Relaxed structures from a DFT study of SiMe3(NHSiMe3) adsorbed on bare RuO2(110)

They can include metastable forms and reference structures, such as a clean host or a free molecule. Learned potentials proposed many of the starting structures, and made any amorphous part.

A slab (C6H19NO72Ru36Si2, net moment 10.3 μB), relaxed in r2SCAN+rVV10 with the first 36 atoms held:
136
Lattice="11.253 0 0 -4.1649 10.4539 0 0 0 33" pbc="T T F"
O 0 0 5
O 8.683 1.742 5
O 6.114 3.484 5
O 3.544 5.227 5
O 0.975 6.969 5
O -1.594 8.711 5
O 2.367 0.725 6.229
Ru 4.341 0.871 6.229
Ru 9.967 0.871 6.229
O 6.316 1.017 6.229
O -0.202 2.467 6.229
Ru 1.772 2.613 6.229
Ru 7.398 2.613 6.229
O 3.747 2.759 6.229
O 8.481 4.21 6.229
Ru -0.797 4.356 6.229
Ru 4.829 4.356 6.229
O 1.177 4.501 6.229
O 5.911 5.952 6.229
Ru 2.26 6.098 6.229
Ru 7.886 6.098 6.229
O -1.392 6.244 6.229
O 3.342 7.694 6.229
Ru -0.31 7.84 6.229
Ru 5.316 7.84 6.229
O 7.29 7.986 6.229
O 0.773 9.436 6.229
Ru -2.879 9.582 6.229
Ru 2.747 9.582 6.229
O 4.721 9.728 6.229
O 0 0 7.457
O 8.683 1.742 7.457
O 6.114 3.484 7.457
O 3.544 5.227 7.457
O 0.975 6.969 7.457
O -1.594 8.711 7.457
O 4.35 0.861 8.109
O 1.773 2.61 8.1
O -0.799 4.354 8.095
O 7.883 6.098 8.1
O 5.305 7.845 8.109
O 2.745 9.58 8.119
Ru 3.065 1.734 9.326
Ru 0.486 3.483 9.316
Ru 9.17 5.224 9.316
Ru 6.591 6.974 9.326
O 1.974 0.142 9.38
O 6.71 1.593 9.379
Ru 8.682 1.741 9.412
O -0.597 1.887 9.376
O 4.139 3.336 9.372
Ru 6.113 3.482 9.41
O 8.087 3.629 9.376
O 1.568 5.078 9.372
Ru 3.542 5.224 9.41
O 5.516 5.371 9.378
O -1.001 6.82 9.372
Ru 0.973 6.966 9.413
O 2.946 7.114 9.386
O 7.682 8.565 9.375
Ru -1.595 8.708 9.41
Ru 4.023 8.714 9.355
O 0.381 8.854 9.386
O 5.111 10.307 9.38
Ru 1.468 10.447 9.355
Ru 7.086 10.452 9.41
O 1.771 2.615 10.546
O 7.887 6.095 10.546
O 4.344 0.875 10.575
O -0.799 4.354 10.564
O 5.315 7.839 10.576
O 2.751 9.589 10.629
O 8.683 1.743 11.338
O 6.109 3.47 11.336
O 3.537 5.22 11.337
O 0.965 6.951 11.341
O -1.593 8.7 11.335
O 7.072 10.445 11.335
Ru 4.326 0.872 12.444
Ru 1.754 2.617 12.394
Ru -0.802 4.349 12.413
Ru 7.896 6.081 12.394
Ru 5.324 7.825 12.445
O 2.343 0.75 12.548
Ru 9.956 0.857 12.645
O 6.303 0.994 12.596
O -0.2 2.477 12.62
Ru 7.387 2.598 12.648
O 3.708 2.753 12.579
O 8.49 4.216 12.621
Ru 4.827 4.346 12.642
O 1.158 4.484 12.632
O 5.943 5.941 12.563
Ru 2.264 6.097 12.642
O -1.401 6.22 12.634
O 3.35 7.698 12.569
Ru -0.308 7.843 12.641
O 7.304 7.948 12.564
O 0.775 9.445 12.569
Ru -2.887 9.577 12.633
Ru 2.742 9.577 12.553
O 4.704 9.708 12.602
O 8.667 1.732 13.769
O 6.097 3.463 13.776
O 3.555 5.234 13.772
O 1.001 6.998 13.784
O -1.591 8.73 13.765
O 7.077 10.427 13.767
H 3.727 0.152 14.326
H 5.85 8.467 14.339
H 4.963 1.582 14.46
H 4.688 6.978 14.468
H 2.149 8.381 14.698
C 4.375 0.792 14.95
N 2.588 9.295 14.908
C 5.219 7.803 14.961
H 3.675 1.32 15.604
H 5.943 7.325 15.627
H 8.942 0.838 15.741
H -0.25 8.214 15.849
Si 4.057 8.92 15.9
Si 1.32 10.108 15.92
H 6.077 10.234 16.251
C 5.012 10.441 16.383
C 0.232 8.783 16.647
H 6.824 1.556 16.789
H 3.039 6.991 17.082
C 6.221 0.761 17.23
H -0.559 9.252 17.238
H 0.767 8.085 17.291
H 9.009 0.275 17.421
C 3.548 7.908 17.391
H 5.372 1.236 17.731
H 4.457 7.614 17.922
H 6.812 0.26 17.995
H 2.909 8.431 18.101

A slab (C6H19NO72Ru36Si2, net moment 10.2 μB), relaxed in r2SCAN+rVV10 with the first 36 atoms held:
136
Lattice="11.253 0 0 -4.1649 10.4539 0 0 0 33" pbc="T T F"
O 0 0 5
O 8.683 1.742 5
O 6.114 3.484 5
O 3.544 5.227 5
O 0.975 6.969 5
O -1.594 8.711 5
O 2.367 0.725 6.229
Ru 4.341 0.871 6.229
Ru 9.967 0.871 6.229
O 6.316 1.017 6.229
O -0.202 2.467 6.229
Ru 1.772 2.613 6.229
Ru 7.398 2.613 6.229
O 3.747 2.759 6.229
O 8.481 4.21 6.229
Ru -0.797 4.356 6.229
Ru 4.829 4.356 6.229
O 1.177 4.501 6.229
O 5.911 5.952 6.229
Ru 2.26 6.098 6.229
Ru 7.886 6.098 6.229
O -1.392 6.244 6.229
O 3.342 7.694 6.229
Ru -0.31 7.84 6.229
Ru 5.316 7.84 6.229
O 7.29 7.986 6.229
O 0.773 9.436 6.229
Ru -2.879 9.582 6.229
Ru 2.747 9.582 6.229
O 4.721 9.728 6.229
O 0 0 7.457
O 8.683 1.742 7.457
O 6.114 3.484 7.457
O 3.544 5.227 7.457
O 0.975 6.969 7.457
O -1.594 8.711 7.457
O 4.342 0.868 8.099
O 1.77 2.613 8.102
O -0.801 4.356 8.109
O 7.889 6.095 8.109
O 5.317 7.838 8.102
O 2.745 9.582 8.099
Ru 3.057 1.74 9.321
Ru 0.481 3.487 9.332
Ru -2.082 5.225 9.347
Ru 6.606 6.964 9.331
Ru 4.03 8.711 9.32
Ru 1.461 10.452 9.326
O 1.973 0.145 9.377
O 6.708 1.594 9.379
Ru 8.683 1.74 9.415
O -0.597 1.887 9.38
O 4.138 3.337 9.374
Ru 6.112 3.483 9.415
O 8.088 3.629 9.386
O 1.569 5.079 9.376
Ru 3.544 5.225 9.412
O 5.519 5.371 9.379
O -1 6.822 9.383
Ru 0.975 6.967 9.414
O 2.949 7.113 9.377
O 7.683 8.564 9.376
Ru -1.596 8.711 9.414
O 0.379 8.856 9.382
O 5.113 10.306 9.374
Ru 7.087 10.452 9.413
O 4.341 0.869 10.567
O 1.774 2.611 10.557
O -0.791 4.354 10.587
O 7.883 6.103 10.585
O 5.314 7.841 10.556
O 2.746 9.582 10.567
O 8.683 1.727 11.34
O 6.101 3.477 11.339
O 3.541 5.22 11.339
O 0.982 6.964 11.337
O -1.602 8.716 11.338
O 7.084 10.45 11.34
Ru 4.342 0.864 12.418
Ru 1.78 2.603 12.406
Ru 5.303 7.844 12.405
Ru 2.741 9.58 12.418
O 8.488 4.219 12.544
Ru -0.793 4.347 12.467
Ru 7.875 6.098 12.462
O 2.38 0.735 12.622
O 6.303 0.996 12.627
O -0.174 2.468 12.587
Ru 7.401 2.616 12.638
O 3.737 2.735 12.627
O 1.181 4.467 12.596
O 5.9 5.978 12.579
O -1.406 6.226 12.556
O 3.346 7.709 12.619
Ru -0.318 7.828 12.631
O 7.257 7.978 12.592
O 0.779 9.447 12.616
O 4.702 9.711 12.628
Ru 9.974 0.869 12.662
Ru 4.825 4.359 12.659
Ru 2.26 6.084 12.658
Ru -2.892 9.578 12.658
O 8.698 1.762 13.772
O 6.126 3.505 13.77
O 3.545 5.224 13.784
O 0.964 6.945 13.762
O -1.613 8.689 13.765
O 7.087 10.451 13.786
H 7.447 5.267 14.443
H -1.363 3.707 14.451
H -0.372 5.292 14.61
H 8.506 6.809 14.565
C -0.85 4.437 15.107
C 7.898 6.05 15.08
H -0.063 3.877 15.616
H 7.069 6.567 15.564
H 0.165 8.095 15.731
H -2.844 8.783 15.951
H 7.813 2.939 16.118
Si 9.025 5.078 16.234
C 0.225 8.304 16.801
C 8.13 3.604 16.926
H 0.407 9.377 16.919
C -2.762 8.821 17.039
H 1.095 7.769 17.19
H -2.605 9.871 17.304
H 7.243 3.905 17.489
N -1.668 6.091 17.5
H 7.537 8.51 17.472
H 8.774 3.025 17.594
Si -1.339 7.799 17.682
H -1.426 5.57 18.334
C -1.138 8.07 19.521
H -0.899 9.115 19.736
H -0.325 7.463 19.928
H -2.051 7.82 20.066

A slab (C6H19NO72Ru36Si2, net moment 9.5 μB), relaxed in r2SCAN+rVV10 with the first 36 atoms held:
136
Lattice="11.253 0 0 -4.1649 10.4539 0 0 0 33" pbc="T T F"
O 0 0 5
O 8.683 1.742 5
O 6.114 3.484 5
O 3.544 5.227 5
O 0.975 6.969 5
O -1.594 8.711 5
O 2.367 0.725 6.229
Ru 4.341 0.871 6.229
Ru 9.967 0.871 6.229
O 6.316 1.017 6.229
O -0.202 2.467 6.229
Ru 1.772 2.613 6.229
Ru 7.398 2.613 6.229
O 3.747 2.759 6.229
O 8.481 4.21 6.229
Ru -0.797 4.356 6.229
Ru 4.829 4.356 6.229
O 1.177 4.501 6.229
O 5.911 5.952 6.229
Ru 2.26 6.098 6.229
Ru 7.886 6.098 6.229
O -1.392 6.244 6.229
O 3.342 7.694 6.229
Ru -0.31 7.84 6.229
Ru 5.316 7.84 6.229
O 7.29 7.986 6.229
O 0.773 9.436 6.229
Ru -2.879 9.582 6.229
Ru 2.747 9.582 6.229
O 4.721 9.728 6.229
O 0 0 7.457
O 8.683 1.742 7.457
O 6.114 3.484 7.457
O 3.544 5.227 7.457
O 0.975 6.969 7.457
O -1.594 8.711 7.457
O 4.347 0.869 8.107
O 1.775 2.612 8.102
O -0.793 4.36 8.098
O 7.889 6.101 8.097
O 5.315 7.849 8.103
O 2.744 9.583 8.109
Ru 5.628 0.001 9.342
Ru 3.063 1.737 9.329
Ru 0.489 3.485 9.319
Ru -2.08 5.229 9.322
Ru 6.603 6.971 9.317
Ru 4.025 8.717 9.333
O 1.978 0.144 9.386
O 6.711 1.599 9.382
Ru 8.687 1.744 9.412
O -0.593 1.888 9.375
O 4.142 3.339 9.377
Ru 6.115 3.488 9.412
O 8.09 3.633 9.372
O 1.57 5.083 9.383
Ru 3.544 5.229 9.41
O 5.52 5.375 9.369
O -1.001 6.827 9.392
Ru 0.971 6.975 9.406
O 2.948 7.116 9.38
O 7.688 8.566 9.389
Ru -1.593 8.713 9.441
O 0.378 8.861 9.39
O 5.114 10.31 9.384
Ru -4.159 10.452 9.406
O 7.888 6.099 10.55
O 4.34 0.864 10.573
O 1.77 2.609 10.551
O -0.798 4.355 10.561
O 5.32 7.841 10.551
O 2.74 9.581 10.589
O -0.006 0.015 11.349
O 8.691 1.759 11.336
O 6.118 3.499 11.342
O 3.555 5.229 11.337
O 0.993 6.969 11.35
O -1.588 8.723 11.383
Ru 4.339 0.883 12.441
Ru 1.759 2.624 12.401
Ru -0.795 4.362 12.413
Ru 7.885 6.103 12.399
Ru 5.329 7.84 12.4
Ru 2.76 9.585 12.466
O 2.349 0.747 12.58
O 6.315 1.007 12.555
O -0.198 2.497 12.641
Ru 7.4 2.614 12.636
O 3.72 2.755 12.557
O 8.495 4.239 12.618
Ru 4.828 4.353 12.647
O 1.169 4.487 12.622
O 5.931 5.972 12.625
O -1.378 6.246 12.575
O 3.382 7.696 12.588
Ru -0.245 7.815 12.584
O 7.293 7.998 12.597
O 0.775 9.443 12.618
Ru -2.933 9.639 12.598
O 4.722 9.709 12.577
Ru 9.948 0.884 12.688
Ru 2.292 6.084 12.681
O 11.191 0.036 13.819
O 8.676 1.739 13.802
O 6.1 3.463 13.763
O 3.545 5.219 13.808
O 1.042 6.931 13.819
O -1.637 8.752 14.338
H 4.857 0.996 14.396
H -2.387 6.815 14.448
H 2.754 8.834 14.436
H 3.204 1.637 14.807
H 6.867 0.164 14.878
C -2.408 7.725 15.046
C 3.979 0.92 15.07
H 7.829 8.086 15.193
C 3.01 9.614 15.18
H 4.095 9.625 15.302
H 0.482 7.832 15.436
Si -0.826 9.7 15.573
H 4.437 1.313 15.988
H -1.925 7.494 15.996
N 0.409 8.64 16.067
H 1.151 0.059 16.319
H 2.785 6.642 16.283
Si 2.023 8.954 16.639
C -2.137 10.1 16.828
C 2.773 7.327 17.137
H -2.452 9.252 17.434
H 2.409 0.414 17.506
H 3.805 7.451 17.475
H 5.751 0.692 17.761
H 2.208 6.854 17.942
C 1.984 10.171 18.051
H 2.995 10.341 18.428
H 1.38 9.79 18.877

A slab (C6H19NO72Ru36Si2, net moment 3.2 μB), relaxed in rev-vdW-DF2 with the first 36 atoms held:
136
Lattice="11.316 0 0 -4.1882 10.5124 0 0 0 33.1848" pbc="T T F"
O 0 0 5.028
O 8.732 1.752 5.028
O 6.148 3.503 5.028
O 3.564 5.256 5.028
O 0.981 7.008 5.028
O -1.603 8.76 5.028
O 2.38 0.729 6.264
Ru 4.365 0.876 6.264
Ru 10.023 0.876 6.264
O 6.351 1.023 6.264
O -0.203 2.481 6.264
Ru 1.782 2.628 6.264
Ru 7.439 2.628 6.264
O 3.768 2.775 6.264
O 8.528 4.234 6.264
Ru -0.802 4.38 6.264
Ru 4.856 4.38 6.264
O 1.184 4.526 6.264
O 5.944 5.985 6.264
Ru 2.273 6.132 6.264
Ru 7.93 6.132 6.264
O -1.4 6.279 6.264
O 3.361 7.737 6.264
Ru -0.312 7.884 6.264
Ru 5.346 7.884 6.264
O 7.331 8.031 6.264
O 0.777 9.489 6.264
Ru -2.895 9.636 6.264
Ru 2.762 9.636 6.264
O 4.747 9.783 6.264
O 0 0 7.499
O 8.732 1.752 7.499
O 6.148 3.503 7.499
O 3.564 5.256 7.499
O 0.981 7.008 7.499
O -1.603 8.76 7.499
O 4.374 0.868 8.164
O 1.781 2.622 8.156
O -0.803 4.378 8.153
O 7.925 6.13 8.157
O 5.336 7.889 8.165
O 2.76 9.632 8.175
O 1.982 0.134 9.431
O 6.753 1.608 9.427
Ru 3.081 1.745 9.371
O -0.606 1.89 9.428
O 4.165 3.364 9.422
Ru 0.488 3.503 9.366
Ru 6.147 3.501 9.446
O 8.128 3.64 9.428
O 1.583 5.113 9.421
Ru 9.221 5.253 9.366
O 5.54 5.395 9.43
O -1.003 6.866 9.421
Ru 0.978 7.005 9.445
Ru 6.629 7.012 9.373
O 2.96 7.147 9.434
O 7.731 8.619 9.424
Ru 4.046 8.763 9.398
O 0.378 8.899 9.434
O 5.143 10.372 9.428
Ru 1.477 10.506 9.397
Ru 7.126 10.51 9.446
Ru 8.731 1.75 9.462
Ru 3.562 5.255 9.462
Ru -1.603 8.757 9.461
O 4.368 0.878 10.605
O 1.781 2.633 10.584
O -0.806 4.375 10.598
O 7.933 6.13 10.585
O 5.343 7.88 10.609
O 2.769 9.646 10.659
O 8.726 1.743 11.393
O 6.142 3.485 11.375
O 3.559 5.247 11.398
O 0.971 6.993 11.372
O -1.606 8.749 11.395
O 7.109 10.5 11.374
Ru 4.345 0.867 12.495
Ru 1.766 2.627 12.456
Ru -0.813 4.365 12.473
Ru 7.934 6.116 12.457
Ru 5.345 7.863 12.501
O 2.355 0.751 12.566
O 6.325 0.992 12.632
O -0.194 2.488 12.622
O 3.732 2.755 12.598
O 8.53 4.244 12.625
O 1.152 4.506 12.63
O 5.973 5.973 12.584
O -1.407 6.242 12.634
O 3.359 7.748 12.595
O 7.331 7.991 12.591
O 0.787 9.492 12.592
Ru 2.752 9.628 12.612
O 4.726 9.748 12.639
Ru 10.028 0.842 12.685
Ru 7.4 2.622 12.689
Ru 4.865 4.355 12.682
Ru 2.245 6.143 12.682
Ru -0.286 7.861 12.684
Ru -2.918 9.633 12.672
O 8.718 1.74 13.738
O 3.564 5.258 13.748
O -1.595 8.769 13.746
O 6.127 3.48 13.871
O 1.021 7.058 13.903
O 7.119 10.485 13.852
H 3.758 0.142 14.349
H 5.84 8.473 14.377
H 4.988 1.601 14.526
H 4.658 6.978 14.543
H 2.112 8.411 14.756
C 4.387 0.797 14.997
C 5.204 7.813 15.02
N 2.569 9.332 14.963
H 3.656 1.314 15.639
H 5.942 7.342 15.69
H 8.885 0.857 15.798
H -0.262 8.248 15.939
Si 4.051 8.96 15.954
Si 1.304 10.168 15.985
H 6.072 10.337 16.188
C 5.005 10.505 16.403
C 0.205 8.85 16.732
H 6.819 1.591 16.841
H 3.024 7.044 17.179
C 6.232 0.778 17.293
H -0.603 9.337 17.302
H 0.739 8.171 17.41
H 9.088 0.25 17.465
C 3.55 7.966 17.473
H 5.376 1.24 17.811
H 4.47 7.667 18.001
H 6.847 0.281 18.052
H 2.92 8.51 18.189

A slab (C6H19NO72Ru36Si2, net moment 7.8 μB), relaxed in vdW-DF2 with the first 36 atoms held:
136
Lattice="11.6063 0 0 -4.2956 10.7821 0 0 0 34.0362" pbc="T T F"
O 0 0 5.157
O 8.956 1.797 5.157
O 6.306 3.593 5.157
O 3.655 5.391 5.157
O 1.006 7.188 5.157
O -1.644 8.985 5.157
O 2.441 0.748 6.425
Ru 4.477 0.898 6.425
Ru 10.28 0.898 6.425
O 6.514 1.049 6.425
O -0.208 2.545 6.425
Ru 1.828 2.695 6.425
Ru 7.63 2.695 6.425
O 3.865 2.846 6.425
O 8.747 4.342 6.425
Ru -0.822 4.493 6.425
Ru 4.981 4.493 6.425
O 1.214 4.642 6.425
O 6.097 6.139 6.425
Ru 2.331 6.29 6.425
Ru 8.134 6.29 6.425
O -1.436 6.44 6.425
O 3.447 7.936 6.425
Ru -0.32 8.086 6.425
Ru 5.483 8.086 6.425
O 7.519 8.237 6.425
O 0.797 9.732 6.425
Ru -2.969 9.883 6.425
Ru 2.833 9.883 6.425
O 4.869 10.034 6.425
O 0 0 7.691
O 8.956 1.797 7.691
O 6.306 3.593 7.691
O 3.655 5.391 7.691
O 1.006 7.188 7.691
O -1.644 8.985 7.691
O 4.485 0.891 8.374
O 1.828 2.693 8.366
O -0.823 4.491 8.364
O 8.131 6.289 8.366
O 5.474 8.09 8.374
O 2.832 9.882 8.386
Ru 3.159 1.792 9.615
Ru 0.501 3.594 9.612
Ru -2.148 5.389 9.613
Ru 6.802 7.191 9.616
Ru 4.151 8.989 9.644
Ru 1.515 10.777 9.643
O 2.034 0.144 9.671
O 6.924 1.648 9.673
Ru 8.956 1.796 9.697
O -0.617 1.942 9.67
O 4.273 3.447 9.667
Ru 6.305 3.592 9.697
O 8.339 3.739 9.67
O 1.621 5.244 9.668
Ru 3.655 5.39 9.697
O 5.687 5.536 9.67
O -1.029 7.04 9.668
Ru 1.004 7.186 9.699
O 3.036 7.335 9.678
O 7.927 8.839 9.667
Ru -1.645 8.984 9.697
O 0.391 9.129 9.678
O 5.275 10.635 9.673
Ru 7.309 10.781 9.696
O 4.48 0.902 10.887
O 1.826 2.699 10.869
O -0.823 4.491 10.882
O 8.135 6.287 10.871
O 5.482 8.085 10.888
O 2.837 9.888 10.943
O 8.955 1.796 11.675
O 6.302 3.583 11.675
O 3.653 5.388 11.676
O 0.999 7.177 11.679
O -1.645 8.98 11.674
O 7.3 10.774 11.674
Ru 4.467 0.896 12.809
Ru 1.818 2.695 12.784
Ru -0.826 4.488 12.8
Ru 8.137 6.279 12.786
Ru 5.487 8.076 12.812
O 2.43 0.773 12.92
O 3.832 2.83 12.941
O 6.122 6.141 12.934
O 7.523 8.201 12.935
O 0.806 9.746 12.943
Ru 2.829 9.88 12.932
Ru 10.274 0.888 13.02
O 6.498 1.022 12.967
O -0.198 2.564 12.964
Ru 7.622 2.684 13.024
O 8.761 4.359 12.968
Ru 4.978 4.484 13.017
O 1.192 4.619 12.972
Ru 2.332 6.288 13.02
O -1.451 6.412 12.974
O 3.458 7.949 12.952
Ru -0.32 8.087 13.019
Ru -2.975 9.878 13.014
O 4.851 10.011 12.97
O 8.948 1.793 14.152
O 6.3 3.583 14.158
O 3.653 5.385 14.151
O 1.026 7.215 14.176
O -1.641 8.993 14.152
O 7.306 10.769 14.152
H 3.955 0.223 14.822
H 5.88 8.602 14.823
H 5.169 1.613 15.049
H 4.761 7.155 15.126
H 2.226 8.678 15.264
C 4.569 0.823 15.511
C 5.298 8.006 15.548
N 2.655 9.579 15.522
H 9.148 0.812 16.24
H 3.845 1.326 16.16
H 6.063 7.598 16.218
H -0.232 8.512 16.44
Si 4.168 9.195 16.486
Si 1.357 10.428 16.511
H 6.202 10.577 16.715
C 5.137 10.762 16.886
C 0.233 9.098 17.237
H 7.005 1.554 17.412
C 6.392 0.762 17.848
H 3.182 7.299 17.794
H -0.571 9.568 17.813
H 9.304 0.287 17.925
H 0.764 8.411 17.9
C 3.698 8.228 18.052
H 5.548 1.245 18.352
H 6.979 0.252 18.61
H 4.618 7.957 18.58
H 3.07 8.781 18.752
